Relaxed point defects in BaTiO3 (P4mm)

Each is one defect in a periodic cell, named by the atoms that it adds and removes. Nearby atoms may have rearranged, and its site needn't be the most stable one. Unless it was free, the lattice is the bulk crystal's, which may come from another functional.

Cu in place of one Ti atom (Ba12CuO36Ti11, charge -1, atomic moments summing to 2 μB), loosely relaxed in HSE06:
60
Lattice="-3.9724 -7.9447 -4.1127 3.9724 -7.9447 4.1127 -7.9447 3.9724 4.1127" pbc="T T T"
Ti -5.954 -5.958 -2.168
O -1.973 -11.928 -1.997
O -3.959 -9.946 -2.003
O -5.958 -7.951 -1.995
O -1.981 -7.998 -2.019
O -7.933 -5.955 -2.001
O -4.013 -5.96 -2.019
O -1.979 -3.921 -2.02
Ba -3.965 -3.988 -0.054
Ba -3.972 -7.938 -0.05
Ba -7.985 -3.951 -0.014
O -1.997 -13.902 0.127
O -5.949 -9.926 0.148
O -1.977 -9.93 0.13
O -9.931 -5.976 0.121
O -5.957 -5.952 0.131
O -5.938 -1.989 0.117
O -1.981 -1.984 0.137
O -1.987 -5.958 0.157
Ti -2.017 -9.938 1.947
Ti -5.99 -5.969 1.947
Ti -9.961 -5.947 1.942
Ti -5.998 -2.004 1.936
Ti -5.994 -9.937 1.985
Ti -2.025 -5.972 1.966
Cu -9.943 -1.988 1.999
Ti -2.016 -1.991 1.95
O -5.942 -11.918 2.098
O -1.984 -11.903 2.113
O -7.929 -9.928 2.09
O -3.936 -9.922 2.097
O 0.021 -9.915 2.104
O -5.943 -7.928 2.102
O -1.976 -7.937 2.12
O 2.002 -7.931 2.115
O -7.919 -5.968 2.106
O -3.957 -5.96 2.116
O 0.019 -5.958 2.108
O -5.94 -3.968 2.11
O -1.98 -3.969 2.122
O -7.889 -1.986 2.087
O -3.948 -1.989 2.111
O -5.94 0.007 2.106
Ba -7.925 -11.887 4.101
O -5.951 -9.932 4.124
Ba -7.926 -7.976 4.101
Ba -4.012 -7.975 4.106
Ba -0.001 -7.945 4.082
Ba -7.971 -3.963 4.061
Ba -3.979 -3.968 4.088
Ba -0.009 -3.969 4.085
Ba -7.97 -0.009 4.059
Ba -3.979 -0.002 4.079
O -1.981 -5.962 4.236
O -5.956 -5.939 4.232
O -5.962 -1.984 4.238
Ti -5.986 -5.97 6.051
Ti -2.004 -5.972 6.059
Ti -5.993 -1.984 6.057
O -3.943 -5.948 6.218

Cu in place of one Ti atom (Ba12CuO36Ti11, charge -2, atomic moments summing to 1 μB), loosely relaxed in HSE06:
60
Lattice="-3.9724 -7.9447 -4.1127 3.9724 -7.9447 4.1127 -7.9447 3.9724 4.1127" pbc="T T T"
Ti -5.922 -5.955 -2.163
O -1.971 -11.938 -1.991
O -3.946 -9.951 -2.008
O -1.977 -8.024 -2.025
O -5.96 -7.933 -2.005
O -7.944 -5.954 -2.002
O -4.034 -5.952 -2.02
O -1.975 -3.896 -2.011
O -5.947 -9.916 0.012
Ba -3.973 -7.94 -0.044
Ba -7.986 -3.955 -0.036
Ba -3.946 -3.977 -0.036
Ba -0.034 -3.978 -0.027
O -1.982 -13.893 0.121
O -1.948 -9.93 0.121
O -9.926 -5.976 0.109
O -5.954 -5.924 0.123
O -5.952 -1.999 0.113
O -1.975 -1.987 0.154
O -1.988 -5.971 0.255
Ti -2.012 -9.929 1.947
Ti -5.978 -5.964 1.942
Ti -9.952 -5.926 1.942
Ti -6.016 -1.999 1.941
O -3.924 -9.923 2.038
O -5.947 -7.907 2.045
Ti -2.012 -5.97 2.023
Cu -9.938 -1.988 2.044
Ti -2.017 -1.995 2.042
O -1.982 -11.898 2.113
Ti -5.995 -9.939 2.055
O 0.019 -9.911 2.116
O 2.003 -7.92 2.13
O -7.917 -5.966 2.105
O -3.977 -5.96 2.146
O 0.014 -5.965 2.147
O -5.945 -3.966 2.11
O -1.986 -3.981 2.147
O -7.886 -1.987 2.076
O -3.961 -1.991 2.105
O -5.947 -0.004 2.106
O -1.981 -7.964 2.151
O -5.95 -9.928 3.882
Ba -7.932 -11.907 4.105
Ba -7.916 -7.965 4.095
Ba -4.024 -7.972 4.098
Ba 0.016 -7.962 4.102
Ba -7.964 -3.955 4.074
Ba -3.986 -3.959 4.102
Ba -0.01 -3.959 4.095
Ba -3.976 -0.007 4.081
O -1.988 -5.992 4.242
O -5.965 -5.939 4.242
O -5.988 -1.986 4.232
Ti -5.988 -5.99 6.077
Ti -1.995 -5.971 6.066
Ti -5.993 -1.982 6.058
O -3.941 -5.949 6.228
O -1.976 -3.992 6.154
O -3.978 -1.983 6.154

Cu in place of one Ti atom (Ba12CuO36Ti11, charge -3), loosely relaxed in HSE06:
60
Lattice="-3.9724 -7.9447 -4.1127 3.9724 -7.9447 4.1127 -7.9447 3.9724 4.1127" pbc="T T T"
Ti -5.932 -5.959 -2.153
O -1.977 -11.965 -1.979
O -3.963 -9.977 -2.007
O -1.978 -8.128 -2.003
O -5.982 -7.939 -1.998
O -7.995 -5.942 -1.98
O -4.139 -5.941 -1.985
Ba -3.955 -7.931 -0.059
Ba -3.933 -3.996 -0.059
O -5.943 -9.915 0.043
Ba -7.982 -3.953 -0.013
O -2.006 -13.892 0.115
O -1.958 -9.951 0.13
O -9.943 -6.003 0.088
O -5.977 -5.93 0.127
O -5.927 -2.002 0.088
O -1.979 -1.965 0.159
O -2.002 -5.971 0.262
Ti -9.954 -5.955 1.942
Cu -9.925 -2.002 1.888
Ti -5.987 -2.001 1.935
Ti -5.956 -9.931 2.047
Ti -1.987 -9.933 1.96
Ti -5.965 -5.962 1.954
Ti -1.994 -5.973 2.019
Ti -2.012 -1.997 2.026
O -2.017 -11.886 2.12
O 1.992 -11.731 2.121
O -3.942 -9.914 2.052
O -0.009 -9.886 2.102
O -5.941 -7.915 2.057
O 1.994 -7.891 2.143
O -7.913 -5.998 2.107
O -0.007 -5.965 2.141
O -5.922 -3.98 2.099
O -1.997 -3.979 2.145
O -7.78 -1.99 2.102
O -3.93 -1.997 2.118
O -5.931 0.004 2.093
O -2 -7.959 2.151
O -3.986 -5.972 2.15
O -5.957 -9.926 3.9
Ba -7.981 -3.941 4.046
Ba -7.925 -11.898 4.11
Ba -7.912 -7.969 4.106
Ba -4.011 -7.97 4.113
Ba 0.013 -7.952 4.095
Ba -3.968 -3.958 4.102
Ba -0.01 -3.962 4.095
Ba -7.992 -0.028 4.053
Ba -3.967 -0.013 4.089
O -1.995 -5.985 4.243
O -5.971 -5.913 4.212
O -5.967 -1.988 4.235
Ti -5.961 -5.961 6.064
Ti -1.973 -5.968 6.079
Ti -5.967 -1.983 6.067
O -3.957 -5.916 6.227
O -1.977 -3.986 6.168
O -3.985 -1.98 6.169
